Relaxed surfaces of ScNbC2 (I41/amd)

Miller indices refer to the conventional cell with roughly a = 4.5 Å, c = 9.1 Å. A slab's termination, or an adsorbate's site, needn't be the most stable one. Unless it was free, the lattice is the bulk crystal's, which may come from another functional.

A (100) slab (16 C, 8 Nb and 8 Sc atoms), relaxed in r2SCAN:
32
Lattice="4.527 0 0 0 9.1329 0 0 0 21.6906" pbc="T T F"
Sc 3.395 1.183 7.395
C 3.395 3.496 7.421
C 1.132 5.637 7.421
Sc 1.132 7.95 7.395
C 1.132 1.246 7.501
C 3.395 7.887 7.501
Nb 1.132 3.461 7.619
Nb 3.395 5.672 7.619
Nb 1.132 1.107 9.63
Nb 3.395 8.026 9.63
C 3.395 1.074 9.685
C 1.132 3.373 9.669
C 3.395 5.76 9.669
C 1.132 8.058 9.685
Sc 3.395 3.407 9.757
Sc 1.132 5.726 9.757
Sc 3.395 1.159 11.934
Sc 1.132 7.974 11.934
C 1.132 1.193 12.022
C 3.395 3.492 12.006
C 1.132 5.641 12.006
C 3.395 7.939 12.022
Nb 1.132 3.459 12.06
Nb 3.395 5.674 12.06
Nb 1.132 1.105 14.071
Nb 3.395 8.027 14.071
C 1.132 3.32 14.189
C 3.395 5.813 14.189
C 3.395 1.071 14.27
Sc 3.395 3.384 14.295
Sc 1.132 5.749 14.295
C 1.132 8.062 14.27

A (100) slab with H added as an adsorbate (32 C, 1 H, 16 Nb and 16 Sc atoms), relaxed in r2SCAN with the first 32 atoms held:
65
Lattice="9.0541 0 0 0 9.1329 0 0 0 21.6906" pbc="T T F"
Sc 3.395 1.183 6.145
Sc 7.922 1.183 6.145
Sc 1.132 7.95 6.145
Sc 5.659 7.95 6.145
C 3.395 3.496 6.171
C 7.922 3.496 6.171
C 1.132 5.637 6.171
C 5.659 5.637 6.171
C 1.132 1.246 6.251
C 5.659 1.246 6.251
C 3.395 7.887 6.251
C 7.922 7.887 6.251
Nb 1.132 3.461 6.369
Nb 5.659 3.461 6.369
Nb 3.395 5.672 6.369
Nb 7.922 5.672 6.369
Nb 1.132 1.107 8.38
C 3.395 1.074 8.435
Nb 5.659 1.107 8.38
C 7.922 1.074 8.435
C 1.132 3.373 8.419
C 5.659 3.373 8.419
C 3.395 5.76 8.419
C 7.922 5.76 8.419
Nb 3.395 8.026 8.38
Nb 7.922 8.026 8.38
C 1.132 8.058 8.435
C 5.659 8.058 8.435
Sc 3.395 3.407 8.507
Sc 7.922 3.407 8.507
Sc 1.132 5.726 8.507
Sc 5.659 5.726 8.507
Sc 3.393 1.155 10.68
Sc 7.925 1.155 10.68
Nb 1.131 3.468 10.748
Sc 1.132 7.968 10.677
Sc 5.659 7.973 10.675
C 1.132 1.194 10.78
C 5.659 1.189 10.763
C 3.384 3.482 10.755
Nb 5.658 3.454 10.787
C 7.935 3.483 10.755
C 1.132 5.638 10.754
C 5.659 5.638 10.75
Nb 3.401 5.675 10.794
Nb 7.917 5.675 10.794
C 3.398 7.936 10.765
C 7.919 7.936 10.765
Nb 1.132 1.055 12.813
Nb 5.659 1.102 12.809
Nb 3.41 8.018 12.812
Nb 7.907 8.018 12.812
C 5.659 3.311 12.928
C 3.396 5.803 12.942
C 7.921 5.803 12.942
C 3.397 1.062 13.013
C 7.92 1.063 13.013
C 1.132 3.333 13.034
Sc 3.423 3.379 13.026
Sc 7.894 3.379 13.027
Sc 5.658 5.746 13.033
Sc 1.132 5.785 13.015
C 1.132 8.061 13.014
C 5.659 8.052 13.013
H 1.144 3.726 14.088

A (100) slab with Cl added as an adsorbate (32 C, 1 Cl, 16 Nb and 16 Sc atoms), relaxed in r2SCAN with the first 32 atoms held:
65
Lattice="9.0541 0 0 0 9.1329 0 0 0 21.6906" pbc="T T F"
Sc 3.395 1.183 6.145
Sc 7.922 1.183 6.145
Sc 1.132 7.95 6.145
Sc 5.659 7.95 6.145
C 3.395 3.496 6.171
C 7.922 3.496 6.171
C 1.132 5.637 6.171
C 5.659 5.637 6.171
C 1.132 1.246 6.251
C 5.659 1.246 6.251
C 3.395 7.887 6.251
C 7.922 7.887 6.251
Nb 1.132 3.461 6.369
Nb 5.659 3.461 6.369
Nb 3.395 5.672 6.369
Nb 7.922 5.672 6.369
Nb 1.132 1.107 8.38
C 3.395 1.074 8.435
Nb 5.659 1.107 8.38
C 7.922 1.074 8.435
C 1.132 3.373 8.419
C 5.659 3.373 8.419
C 3.395 5.76 8.419
C 7.922 5.76 8.419
Nb 3.395 8.026 8.38
Nb 7.922 8.026 8.38
C 1.132 8.058 8.435
C 5.659 8.058 8.435
Sc 3.395 3.407 8.507
Sc 7.922 3.407 8.507
Sc 1.132 5.726 8.507
Sc 5.659 5.726 8.507
C 1.133 1.178 10.747
Sc 3.395 1.166 10.687
Sc 7.919 1.16 10.682
Sc 1.132 7.967 10.686
C 3.394 7.955 10.747
Sc 5.663 7.973 10.682
C 5.655 1.2 10.772
Nb 1.147 3.464 10.818
C 3.39 3.496 10.764
Nb 5.647 3.469 10.829
C 7.914 3.497 10.757
C 1.137 5.637 10.764
C 5.667 5.635 10.757
Nb 3.381 5.669 10.818
Nb 7.934 5.663 10.829
C 7.926 7.933 10.772
Nb 1.128 1.103 12.805
Nb 5.653 1.112 12.827
Nb 3.399 8.03 12.804
Nb 7.929 8.021 12.827
C 1.085 3.233 12.875
C 3.442 5.9 12.875
C 3.39 1.08 13.015
C 7.912 1.059 13.004
C 5.645 3.318 12.953
C 7.936 5.814 12.953
C 1.136 8.053 13.015
C 5.669 8.073 13.004
Sc 7.915 3.376 13.057
Sc 5.666 5.757 13.057
Sc 3.356 3.406 13.177
Sc 1.171 5.727 13.176
Cl 2.265 4.565 15.292

A (001) slab (8 C, 4 Nb and 4 Sc atoms), relaxed in r2SCAN:
16
Lattice="4.527 0 0 0 4.527 0 0 0 21.8679" pbc="T T F"
C 2.264 3.395 7.442
Sc 0 3.395 7.497
C 0 1.132 7.575
Nb 2.264 1.132 7.649
C 2.264 1.132 9.702
Nb 0 1.132 9.816
Sc 2.264 3.395 9.798
C 0 3.395 9.866
C 0 1.132 12.002
Sc 2.264 1.132 12.07
Nb 0 3.395 12.052
C 2.264 3.395 12.166
Nb 2.264 3.395 14.219
C 0 3.395 14.292
Sc 0 1.132 14.371
C 2.264 1.132 14.426

A (001) slab with H added as an adsorbate (16 C, 1 H, 8 Nb and 8 Sc atoms), relaxed in r2SCAN with the first 16 atoms held:
33
Lattice="4.527 4.527 0 -4.527 4.527 0 0 0 21.8679" pbc="T T F"
C -2.264 3.395 6.192
Sc 0 3.395 6.247
C 2.264 3.395 6.192
Sc 0 7.922 6.247
C 0 1.132 6.325
C 0 5.659 6.325
Nb -2.264 5.659 6.399
Nb 2.264 5.659 6.399
Sc -2.264 3.395 8.548
Sc 2.264 3.395 8.548
C -2.264 5.659 8.452
C 2.264 5.659 8.452
Nb 0 1.132 8.566
C 0 3.395 8.616
Nb 0 5.659 8.566
C 0 7.922 8.616
C -0.012 1.132 10.764
Nb 0 3.396 10.794
Sc -2.263 5.659 10.779
C 0.013 5.659 10.766
Sc 2.264 5.658 10.839
Nb 0 7.922 10.794
C -2.265 3.406 10.932
C 2.263 3.384 10.932
Nb 2.263 3.319 12.958
C -0.003 3.396 13.05
Nb -2.264 3.473 12.958
C -0.003 7.923 13.05
Sc 0.002 1.133 13.087
Sc -0.006 5.66 13.09
C -2.265 5.66 13.16
C 2.263 5.66 13.235
H 2.293 5.644 14.356

A (001) slab with Cl added as an adsorbate (16 C, 1 Cl, 8 Nb and 8 Sc atoms), relaxed in r2SCAN with the first 16 atoms held:
33
Lattice="4.527 4.527 0 -4.527 4.527 0 0 0 21.8679" pbc="T T F"
C -2.264 3.395 6.192
Sc 0 3.395 6.247
C 2.264 3.395 6.192
Sc 0 7.922 6.247
C 0 1.132 6.325
C 0 5.659 6.325
Nb -2.264 5.659 6.399
Nb 2.264 5.659 6.399
Sc -2.264 3.395 8.548
Sc 2.264 3.395 8.548
C -2.264 5.659 8.452
C 2.264 5.659 8.452
Nb 0 1.132 8.566
C 0 3.395 8.616
Nb 0 5.659 8.566
C 0 7.922 8.616
C -0.019 5.649 10.75
C -0.015 1.127 10.752
Nb 0.008 3.391 10.8
Sc 2.26 5.65 10.834
Sc -2.274 5.661 10.839
Nb -0.039 7.938 10.825
C -2.249 3.397 10.87
C 2.25 3.387 10.916
Nb -2.298 3.344 12.942
C 0.117 7.91 12.956
Nb 2.192 3.303 13.104
C 0.055 3.389 13.063
Sc -0.006 5.666 13.128
C 2.231 5.831 13.055
Sc -0.054 1.095 13.248
C -2.283 5.751 13.162
Cl 3.036 4.122 15.337

A (001) slab with Cl added as an adsorbate (16 C, 1 Cl, 8 Nb and 8 Sc atoms), relaxed in r2SCAN with the first 16 atoms held:
33
Lattice="4.527 4.527 0 -4.527 4.527 0 0 0 21.8679" pbc="T T F"
C -2.264 3.395 6.192
Sc 0 3.395 6.247
C 2.264 3.395 6.192
Sc 0 7.922 6.247
C 0 1.132 6.325
C 0 5.659 6.325
Nb -2.264 5.659 6.399
Nb 2.264 5.659 6.399
Sc -2.264 3.395 8.548
Sc 2.264 3.395 8.548
C -2.264 5.659 8.452
C 2.264 5.659 8.452
Nb 0 1.132 8.566
C 0 3.395 8.616
Nb 0 5.659 8.566
C 0 7.922 8.616
C 0.014 1.129 10.767
Nb 0.013 3.398 10.795
Sc -2.264 5.673 10.826
C -0.014 5.656 10.767
Sc 2.264 5.657 10.78
Nb -0.013 7.925 10.795
C -2.264 3.388 10.933
C 2.264 3.406 10.923
Nb -2.264 3.308 12.944
Nb 2.264 3.49 12.987
Sc -0.004 1.121 13.11
C -0.005 3.38 13.052
Sc 0.004 5.648 13.11
C 0.005 7.907 13.052
C -2.264 5.583 13.183
C 2.264 5.617 13.155
Cl -2.264 6.124 14.981

A (001) slab with Cl added as an adsorbate (16 C, 1 Cl, 8 Nb and 8 Sc atoms), relaxed in r2SCAN with the first 16 atoms held:
33
Lattice="4.527 4.527 0 -4.527 4.527 0 0 0 21.8679" pbc="T T F"
C -2.264 3.395 6.192
Sc 0 3.395 6.247
C 2.264 3.395 6.192
Sc 0 7.922 6.247
C 0 1.132 6.325
C 0 5.659 6.325
Nb -2.264 5.659 6.399
Nb 2.264 5.659 6.399
Sc -2.264 3.395 8.548
Sc 2.264 3.395 8.548
C -2.264 5.659 8.452
C 2.264 5.659 8.452
Nb 0 1.132 8.566
C 0 3.395 8.616
Nb 0 5.659 8.566
C 0 7.922 8.616
C 0.015 1.132 10.766
Nb 0 3.395 10.791
Sc -2.264 5.659 10.832
C -0.015 5.659 10.766
Sc 2.264 5.659 10.782
Nb 0 7.922 10.791
C -2.264 3.383 10.929
C 2.264 3.408 10.929
Nb -2.264 3.31 12.958
Nb 2.264 3.481 12.958
Sc -0.007 1.132 13.112
C 0 3.395 13.055
Sc 0.007 5.659 13.112
C 0 7.922 13.055
C -2.264 5.659 13.156
C 2.264 5.659 13.155
Cl -2.264 5.659 15.017
